Relaxed surfaces of NbBO4 (I41/amd)

Miller indices refer to the conventional cell with roughly a = 6.2 Å, c = 5.5 Å. A slab's termination, or an adsorbate's site, needn't be the most stable one. Unless it was free, the lattice is the bulk crystal's, which may come from another functional.

A (101) slab (6 B, 6 Nb and 24 O atoms), relaxed in PBEsol:
36
Lattice="5.1826 0 0 -1.4431 4.9776 0 0 0 26.0799" pbc="T T F"
O 1.455 0.853 7.412
B 2.505 0.065 7.763
O 3.77 3.008 7.867
O 3.832 0.455 8.039
O 1.056 3.659 8.039
Nb 0.083 1.885 8.459
Nb 2.805 3.733 9.378
O 0.379 0.261 9.757
O 1.724 2.052 9.757
O 4.366 2.56 10.102
O 1.302 4.862 10.427
B 1.576 0.763 10.479
O 2.996 3.589 11.484
B 4.167 2.71 11.55
O 1.42 0.88 11.926
O 4.001 1.447 12.257
O 0.151 3.221 12.257
Nb 1.587 4.648 12.495
Nb 0.445 1.612 13.584
O 1.882 3.039 13.823
O 3.214 4.813 13.823
O 2.056 0.402 14.154
B 3.048 3.55 14.529
O 4.219 2.67 14.596
B 1.9 0.519 15.601
O 0.731 1.398 15.653
O 2.849 3.7 15.978
O 3.097 1.021 16.323
O 0.309 4.208 16.323
Nb 4.41 2.527 16.702
Nb 1.95 4.375 17.621
O 4.826 0.827 18.041
O 0.976 2.601 18.041
O 3.445 3.252 18.213
B 0.971 1.217 18.316
O 2.02 0.429 18.668

A (112) slab (10 B, 10 Nb and 40 O atoms), relaxed in PBEsol:
60
Lattice="5.1826 0 0 0 8.8046 0 0 0 26.258" pbc="T T F"
O 1.635 4.135 7.422
O 4.226 4.669 7.422
O 4.391 1.933 8.022
O 1.8 6.871 8.022
Nb 3.166 3.447 8.44
Nb 0.574 5.358 8.44
B 0.255 1.438 8.723
B 2.846 7.366 8.723
O 1.565 1.908 8.817
O 4.156 6.896 8.817
O 0.181 0.396 9.681
O 4.684 4.112 9.667
O 2.093 4.693 9.667
O 2.773 8.409 9.681
O 3.31 2.495 10.393
O 0.719 6.309 10.393
Nb 1.901 1.116 10.777
B 4.464 3.289 10.84
B 1.873 5.516 10.84
Nb 4.492 7.688 10.777
O 0.47 2.502 11.224
O 3.061 6.303 11.224
O 3.479 0.3 11.878
O 0.888 8.505 11.878
O 4.289 4.054 12.068
O 1.698 4.75 12.068
O 2.157 1.867 12.719
O 4.748 6.938 12.719
B 3.328 1.079 13.129
Nb 0.737 3.29 13.129
Nb 3.328 5.515 13.129
B 0.737 7.726 13.129
O 4.5 1.867 13.539
O 1.909 6.938 13.539
O 2.368 4.054 14.19
O 4.959 4.75 14.19
O 3.178 0.3 14.38
O 0.587 8.505 14.38
O 1.004 2.502 15.034
O 3.596 6.303 15.034
B 2.193 3.289 15.418
B 4.784 5.516 15.418
Nb 4.756 1.116 15.481
Nb 2.165 7.688 15.481
O 3.347 2.495 15.865
O 0.755 6.309 15.865
O 1.293 0.396 16.577
O 1.973 4.112 16.591
O 4.564 4.693 16.591
O 3.884 8.409 16.577
O 5.092 1.908 17.441
O 2.501 6.896 17.441
B 1.219 1.438 17.535
B 3.811 7.366 17.535
Nb 3.491 3.447 17.818
Nb 0.9 5.358 17.818
O 2.266 1.933 18.236
O 4.857 6.871 18.236
O 5.022 4.135 18.836
O 2.431 4.669 18.836

A (213) slab (14 B, 14 Nb and 56 O atoms), relaxed in PBEsol:
84
Lattice="5.1826 0 0 -1.4431 13.4097 0 0 0 26.1936" pbc="T T F"
O -1.226 12.499 7.421
O 1.353 13.019 7.51
O 1.555 10.228 7.675
B 2.614 9.618 8.256
Nb 0.303 11.628 8.33
O 3.916 10.08 8.422
O 0.339 1.706 8.464
Nb 4.327 0.109 8.608
O 0.092 7.726 8.988
O 2.58 8.392 8.976
B 1.376 2.077 9.244
O 2.899 5.563 9.18
O 2.687 1.596 9.262
O 1.815 12.104 9.635
O -0.784 12.674 9.729
B 3.938 4.933 9.78
Nb 1.56 6.873 9.894
O 0.09 5.366 9.95
O 0.452 10.391 10.096
Nb -0.884 8.909 10.202
O 1.302 2.954 10.364
O 3.883 3.741 10.516
O 4.45 0.74 10.695
B 1.613 11.09 10.661
O 2.782 10.243 10.901
B -1.02 13.286 11.019
O 3.196 7.396 11.104
Nb 3.025 2.012 11.3
O 0.65 7.972 11.278
O 1.599 0.602 11.533
O 1.837 5.687 11.634
Nb 0.433 4.218 11.741
O 1.416 11.647 11.993
O -1.19 12.331 12.107
B 3.022 6.41 12.173
O -0.717 9.377 12.279
O 4.214 5.558 12.409
O 4.628 2.635 12.514
O 2.033 3.253 12.649
B 0.444 8.56 12.601
Nb 3.042 10.705 12.896
O 3.31 0.936 13.063
O 1.609 9.254 13.131
Nb 0.434 12.895 13.298
O 2.886 6.937 13.545
B 4.475 1.63 13.592
O 0.291 7.555 13.68
O 0.705 4.632 13.784
O 0.453 0.813 13.915
B 1.897 3.78 14.02
O -0.517 11.269 14.087
O 2.06 11.953 14.201
Nb 4.486 5.972 14.453
O 3.081 4.503 14.559
O 3.32 9.588 14.661
O 4.269 2.218 14.916
Nb 1.894 8.178 14.894
O 1.723 2.795 15.09
B -0.687 10.314 15.175
O 0.694 13.357 15.293
O 0.469 9.45 15.498
B 1.863 12.51 15.532
O 1.036 6.449 15.678
O 3.617 7.236 15.829
Nb 0.62 1.281 15.991
O 3.024 13.209 16.097
O -0.354 4.824 16.243
Nb 3.359 3.317 16.3
B 0.981 5.257 16.414
O -0.923 10.926 16.464
O 1.661 11.496 16.559
B 3.542 8.113 16.949
O 2.232 8.594 16.931
O 2.02 4.627 17.013
O 2.339 1.799 17.217
O 4.827 2.465 17.206
Nb 0.592 10.082 17.586
O -0.602 8.484 17.73
O 1.003 0.11 17.772
B 2.305 0.572 17.938
Nb 3.173 11.972 17.863
O 1.921 13.372 18.518
O 2.123 10.581 18.684
O -0.481 11.101 18.773

A (100) slab (8 B, 8 Nb and 32 O atoms), relaxed in PBEsol:
48
Lattice="5.4695 0 0 0 6.2258 0 0 0 26.3407" pbc="T T F"
O 0.409 1.556 7.425
O 5.06 4.669 7.425
O 3.786 0.474 8.352
B 4.804 1.556 8.392
O 3.786 2.639 8.352
O 1.684 3.587 8.352
B 0.665 4.669 8.392
O 1.684 5.752 8.352
Nb 1.975 1.556 8.533
Nb 3.494 4.669 8.533
O 0.215 1.556 9.638
O 5.255 4.669 9.638
O 2.435 1.556 10.494
O 3.034 4.669 10.494
O 4.368 0.442 11.618
Nb 0.67 1.556 11.616
B 3.414 1.556 11.615
O 4.368 2.671 11.618
O 1.101 3.555 11.618
B 2.055 4.669 11.615
Nb 4.8 4.669 11.616
O 1.101 5.783 11.618
O 2.458 1.556 12.72
O 3.012 4.669 12.72
O 0.277 1.556 13.621
O 5.193 4.669 13.621
O 3.836 0.442 14.722
Nb 2.065 1.556 14.725
B 4.79 1.556 14.725
O 3.836 2.671 14.722
O 1.634 3.555 14.722
B 0.679 4.669 14.725
Nb 3.404 4.669 14.725
O 1.634 5.783 14.722
O 0.3 1.556 15.847
O 5.17 4.669 15.847
O 2.52 1.556 16.702
O 2.949 4.669 16.702
Nb 0.759 1.556 17.808
Nb 4.71 4.669 17.808
B 3.4 1.556 17.949
B 2.069 4.669 17.949
O 4.419 0.474 17.988
O 4.419 2.639 17.988
O 1.051 3.587 17.988
O 1.051 5.752 17.988
O 2.326 1.556 18.916
O 3.144 4.669 18.916

A (510) slab (18 B, 18 Nb and 72 O atoms), relaxed in PBEsol:
108
Lattice="5.4695 0 0 -2.7348 15.8728 0 0 0 27.3372" pbc="T T F"
O 3.262 11.959 7.415
O 2.404 8.582 8.029
O 0.914 12.863 8.041
B 2.08 11.973 8.328
O 1.19 10.753 8.519
Nb -0.645 11.838 8.534
O 3.185 5.584 8.648
O -0.992 9.883 8.691
B 3.45 8.802 8.986
Nb 0.835 8.845 9.107
O -0.99 7.764 9.169
O 2.338 2.517 9.251
O 1.094 6.816 9.34
B 2.108 5.766 9.597
O 2.956 12.197 9.574
Nb -0.721 5.8 9.737
O 1.082 4.695 9.771
O 4.444 3.764 9.939
O 0.402 15.33 9.891
B 3.415 2.717 10.197
O 2.572 9.06 10.2
Nb 0.774 2.742 10.338
O 4.424 1.643 10.38
O -0.276 12.264 10.44
O 1.044 0.707 10.563
O 2.983 6.012 10.818
B -0.675 15.539 10.838
O 0.333 9.236 11.033
O -1.69 14.455 11.015
Nb 1.963 15.575 10.974
O 2.541 2.966 11.415
O 1.624 13.588 11.365
Nb -2.079 12.511 11.507
B 0.678 12.502 11.549
O -0.268 6.187 11.656
O 1.638 11.405 11.763
O -1.622 10.545 11.915
O 0.192 15.815 12.044
B -0.661 9.458 12.13
Nb 2.085 9.457 12.15
O 0.32 3.133 12.259
O 3.858 8.364 12.361
O 1.658 7.498 12.548
O -0.301 12.736 12.612
B 0.703 6.406 12.765
Nb 3.435 6.409 12.762
O 5.152 0.102 12.887
O 1.661 5.312 12.981
O 3.873 4.445 13.138
O 0.283 9.678 13.222
B 4.811 3.347 13.355
Nb 2.098 3.357 13.353
O 2.995 12.915 13.496
O 3.855 2.257 13.574
O 1.615 1.406 13.763
O -0.26 6.62 13.841
B 0.658 0.316 13.982
Nb 3.372 0.306 13.984
O 2.452 9.858 14.115
O -1.138 15.091 14.199
O 1.074 14.224 14.356
O 0.317 3.561 14.45
Nb -0.7 13.127 14.575
B 2.032 13.13 14.572
O 3.036 6.8 14.725
O 1.077 12.038 14.79
O -1.124 11.172 14.976
O 5.15 0.53 15.078
Nb 0.65 10.079 15.187
B 3.395 10.077 15.207
O 2.543 3.721 15.293
O -1.112 8.991 15.422
O 1.097 8.13 15.574
O 3.003 13.349 15.681
Nb -0.656 7.025 15.83
B 2.057 7.034 15.788
O 2.929 0.697 15.922
O 1.111 5.948 15.973
O 4.425 5.081 16.322
O 2.402 10.3 16.304
Nb 0.771 3.96 16.363
B 3.409 3.997 16.499
O -0.249 13.524 16.519
O 4.426 2.956 16.774
O 3.011 7.271 16.897
Nb 4.695 0.921 16.999
O 1.046 2.02 16.957
B 2.055 0.946 17.14
O 0.163 10.475 17.138
O 2.333 4.206 17.447
O -1.709 15.772 17.398
Nb -2.013 13.736 17.601
O 1.653 14.84 17.566
B 0.627 13.77 17.74
O -0.221 7.339 17.763
O 1.641 12.72 17.998
O 3.131 1.146 18.086
Nb 1.9 10.691 18.23
O -1.745 11.772 18.168
B -0.715 10.733 18.351
O 3.727 9.653 18.647
O -0.45 13.952 18.689
Nb 3.38 7.697 18.803
O 1.544 8.783 18.819
B 0.655 7.563 19.009
O 1.82 6.673 19.296
O 0.331 10.953 19.308
O -0.528 7.577 19.923

A (110) slab (6 B, 6 Nb and 24 O atoms), relaxed in PBEsol:
36
Lattice="5.1826 0 0 -2.2965 4.646 0 0 0 27.357" pbc="T T F"
O 0.715 0.125 7.295
O 3.319 2.198 7.295
B -1.722 3.485 8.04
Nb 2.017 1.162 8.266
O 2.226 3.2 8.903
O -0.488 3.769 8.903
O 3.421 0.777 9.614
O 0.613 1.546 9.614
B -0.574 1.162 10.404
Nb 0.869 3.485 10.37
O -0.732 2.388 11.173
O 2.47 4.581 11.173
O 1.862 2.389 11.785
O -0.124 4.58 11.785
B 2.017 1.162 12.574
Nb -1.722 3.485 12.58
O 0.844 0.763 13.364
O 3.19 1.56 13.364
O -0.304 3.086 13.993
O 2.042 3.883 13.993
Nb -0.574 1.162 14.777
B 0.869 3.485 14.783
O 3.01 0.066 15.572
O 1.024 2.257 15.572
O 0.417 0.065 16.184
O 3.618 2.258 16.184
Nb 2.017 1.162 16.987
B -1.722 3.485 16.953
O 2.273 3.1 17.743
O -0.535 3.869 17.743
O 3.374 0.877 18.454
O 0.66 1.446 18.454
Nb 0.869 3.485 19.091
B -0.574 1.162 19.317
O -0.433 2.448 20.062
O 2.171 4.521 20.062

A (210) slab (16 B, 16 Nb and 64 O atoms), relaxed in PBEsol:
96
Lattice="5.4695 0 0 0 13.9214 0 0 0 27.9045" pbc="T T F"
O 0.543 10.885 7.321
O 3.671 11.931 7.699
B 4.834 11.14 8.201
Nb 2.108 11.062 8.429
O 3.939 10.011 8.7
O 3.234 1.146 8.753
O 5.141 7.789 8.835
O 0.891 2.187 9.103
O 1.751 9.221 9.106
O 0.251 11.679 9.345
B 2.063 1.43 9.634
B 0.715 8.271 9.694
Nb 3.573 8.342 9.798
Nb 4.797 1.358 9.857
O 1.177 0.29 10.157
O 1.738 7.323 10.161
O 2.5 11.954 10.164
O 0.434 5.079 10.263
O 3.813 6.452 10.573
O 2.941 2.011 10.742
O 4.394 13.505 10.654
O 5.308 8.851 10.787
B 4.827 5.527 11.123
Nb 0.711 12.506 11.117
Nb 1.994 5.604 11.245
B 3.444 12.493 11.162
O 3.072 9.233 11.549
O 5.192 2.288 11.562
O 3.802 4.534 11.582
O 4.406 11.519 11.663
O 1.128 10.727 12.049
O 1.637 3.792 12.143
O 2.483 13.002 12.131
O 0.22 6.121 12.21
B 0.684 2.787 12.583
Nb 3.399 2.784 12.553
B 2.078 9.735 12.551
Nb 4.824 9.748 12.569
O 0.289 13.416 12.92
O 2.444 6.496 12.978
O 1.635 1.774 13.063
O 1.117 8.753 13.07
O 3.838 0.973 13.416
O 4.371 7.982 13.494
O 3.021 10.239 13.542
O 5.176 3.274 13.55
Nb 2.066 13.902 13.913
B 4.79 13.896 13.908
Nb 0.669 6.98 13.991
B 3.414 6.986 13.996
O 3.028 3.687 14.354
O 5.184 10.643 14.362
O 3.833 12.9 14.411
O 4.366 5.987 14.489
O 1.099 5.187 14.842
O 1.618 12.129 14.835
O 0.29 0.465 14.926
O 2.446 7.466 14.985
B 2.051 4.173 15.321
Nb 3.38 11.134 15.335
Nb 4.805 4.176 15.352
B 0.657 11.147 15.354
O 2.514 0.84 15.695
O 1.098 3.168 15.761
O 0.252 7.88 15.774
O 1.607 10.155 15.855
O 3.798 9.363 16.241
O 4.402 2.426 16.322
O 3.013 4.673 16.342
O 5.132 11.649 16.356
Nb 0.74 1.357 16.659
B 4.76 8.389 16.743
B 3.378 1.433 16.782
Nb 2.024 8.376 16.787
O 2.896 12.031 17.118
O 5.263 4.95 17.162
O 4.391 0.509 17.332
O 3.81 7.377 17.25
O 2.301 1.882 17.642
O 1.558 6.671 17.747
O 0.234 8.928 17.741
O 0.997 13.559 17.744
Nb 3.408 5.603 18.047
Nb 4.632 12.54 18.107
B 2.02 12.612 18.21
B 0.672 5.53 18.271
O 2.483 9.203 18.559
O 1.843 4.774 18.801
O 0.983 11.661 18.799
O 3.063 13.093 19.069
O 4.97 5.814 19.152
O 4.265 10.871 19.204
Nb 0.626 9.82 19.476
B 3.37 9.742 19.703
O 4.534 8.951 20.206
O 2.191 9.998 20.583

A (310) slab (12 B, 12 Nb and 48 O atoms), relaxed in PBEsol:
72
Lattice="5.4695 0 0 -2.7348 9.8439 0 0 0 27.7162" pbc="T T F"
O 3.263 6.305 7.373
O 0.917 7.283 7.878
B 2.082 6.438 8.278
O 2.396 3.035 8.415
Nb -0.643 6.332 8.498
O 1.19 5.252 8.626
O -0.996 4.411 8.903
B 3.441 3.38 9.337
O 3.167 0.136 9.424
Nb 0.828 3.437 9.45
O 2.961 6.822 9.484
O 4.467 2.372 9.652
O 1.075 1.447 9.936
B 2.091 0.453 10.342
O -0.266 6.996 10.333
Nb 4.728 0.508 10.471
O 2.565 3.789 10.505
O -1.663 9.241 10.648
O 1.641 8.425 11.09
O 0.329 4.063 11.31
B 0.691 7.37 11.404
Nb 3.404 7.373 11.364
O 2.957 0.88 11.504
O 1.645 6.308 11.755
O 3.85 5.476 12.017
O -0.288 1.143 12.314
B -0.664 4.423 12.372
Nb 2.083 4.428 12.391
O -0.285 7.732 12.43
O 3.85 3.373 12.743
O 1.643 2.543 13.045
O 3.014 8.021 13.285
B 0.685 1.486 13.39
Nb 3.413 1.483 13.39
O 0.282 4.779 13.426
O 1.635 0.425 13.733
O 1.099 9.419 13.983
O 2.453 5.065 14.291
Nb -0.678 8.361 14.326
B 2.05 8.358 14.327
O -0.279 1.823 14.432
O 1.092 7.301 14.671
O -1.115 6.471 14.974
O 3.02 2.112 15.286
Nb 0.652 5.416 15.325
B 3.399 5.421 15.344
O 3.022 8.701 15.403
O -1.116 4.368 15.699
O 1.089 3.536 15.962
O -0.223 8.964 16.212
B 2.043 2.474 16.312
Nb -0.669 2.471 16.352
O 2.406 5.781 16.406
O 1.094 1.419 16.626
O 4.398 0.603 17.068
O 0.169 6.055 17.212
Nb -1.993 9.336 17.245
O 3.001 2.848 17.383
B 0.644 9.391 17.374
O 1.66 8.397 17.78
O -1.732 7.472 18.064
O -0.227 3.022 18.232
Nb 1.907 6.407 18.266
O -0.433 9.708 18.292
B -0.706 6.464 18.38
O 3.731 5.433 18.813
O 1.544 4.592 19.09
Nb 3.378 3.512 19.218
O 0.338 6.809 19.301
B 0.653 3.406 19.438
O 1.818 2.561 19.838
O -0.528 3.539 20.343

A (431) slab (18 B, 18 Nb and 72 O atoms), relaxed in PBEsol:
108
Lattice="5.1826 0 0 -0.2637 16.8465 0 0 0 25.9154" pbc="T T F"
O 3.997 16.299 7.337
O 1.047 7.109 7.453
O 1.769 15.127 7.7
O 1.034 2.18 7.889
O 3.588 5.166 7.911
Nb 4.66 1.171 8.003
B 1.195 8.348 8.128
B 2.89 15.86 8.258
O 2.284 9.079 8.411
O 1.093 12.078 8.441
O 3.607 2.742 8.538
Nb 4.827 6.434 8.634
O -0.085 8.553 8.674
O 2.873 0.405 8.841
O 3.997 11.046 8.756
B 3.534 4.18 8.989
Nb 1.484 13.804 9.074
B -0.018 11.636 9.35
O 3.251 14.943 9.358
O 0.318 0.627 9.567
O 4.714 4.675 9.749
O 3.462 7.198 9.742
Nb 2.01 1.931 9.752
O 2.302 3.999 9.828
Nb 3.669 9.477 9.82
O 1.122 6.411 9.978
O -0.192 12.98 9.989
O 0.55 15.187 10.18
O 0.26 10.601 10.401
B 2.302 7.085 10.62
O 2.474 13.118 10.625
B 0.337 16.521 10.654
O 0.638 2.704 11.012
O 2.118 8.463 10.996
O 2.79 10.754 11.136
O 1.746 0.354 11.196
O 3.464 1.941 11.206
Nb 0.902 4.78 11.238
Nb 4.079 14.316 11.152
O 4.343 16.36 11.462
O 4.701 8.652 11.554
O 2.476 6.051 11.669
B 2.629 12.098 11.68
B 4.616 2.541 11.877
Nb 1.112 9.894 12.057
O 5.052 6.223 12.219
O 4.463 3.935 12.278
O 3.793 12.692 12.348
O 2.627 15.1 12.393
O 1.438 11.92 12.493
Nb 3.151 0.311 12.604
B 4.873 7.667 12.618
O 0.308 14.313 12.627
O 1.87 4.09 12.902
O 4.756 1.603 13.013
Nb 3.474 5.383 13.312
O 0.871 8.228 13.288
B 1.489 14.873 13.298
O 4.924 10.62 13.423
O 3.735 7.44 13.522
O 2.163 1.759 13.637
O 2.569 9.848 13.568
O 1.31 16.317 13.697
Nb 0.068 12.646 13.858
B 2.009 3.153 14.039
B 3.733 10.442 14.235
O 3.886 16.489 14.247
O 1.661 13.888 14.361
O 2.019 6.18 14.454
Nb 0.541 0.914 14.678
O 3.161 3.753 14.71
O 4.88 5.339 14.719
Nb 2.283 8.224 14.764
O 3.572 11.786 14.779
O 0.805 2.99 14.904
O 4.244 14.077 14.919
B 0.842 6.019 15.261
O 3.887 9.423 15.29
B 4.06 15.455 15.296
O 0.919 11.939 15.514
O 0.63 7.353 15.735
O 1.371 9.56 15.926
O 0.057 16.129 15.938
O 4.323 1.694 16.088
Nb 2.693 13.063 16.095
O 1.912 1.018 16.167
Nb 4.615 3.762 16.164
O 2.9 15.342 16.173
O 1.125 5.066 16.348
O 3.111 7.597 16.557
B 1.198 10.904 16.566
Nb 4.878 8.736 16.841
B 3.092 1.514 16.926
O 3.753 5.288 17.074
O 2.365 11.494 17.159
O 1.264 13.987 17.242
Nb 1.535 16.106 17.281
O 3.019 2.951 17.377
O 0.086 10.462 17.475
O 4.078 13.461 17.505
B 3.472 6.68 17.657
B -0.016 14.192 17.787
Nb 1.966 4.522 17.912
O 3.037 0.528 18.004
O 0.409 3.514 18.026
O 4.593 7.413 18.216
O 0.132 15.431 18.462
O 2.365 6.241 18.579
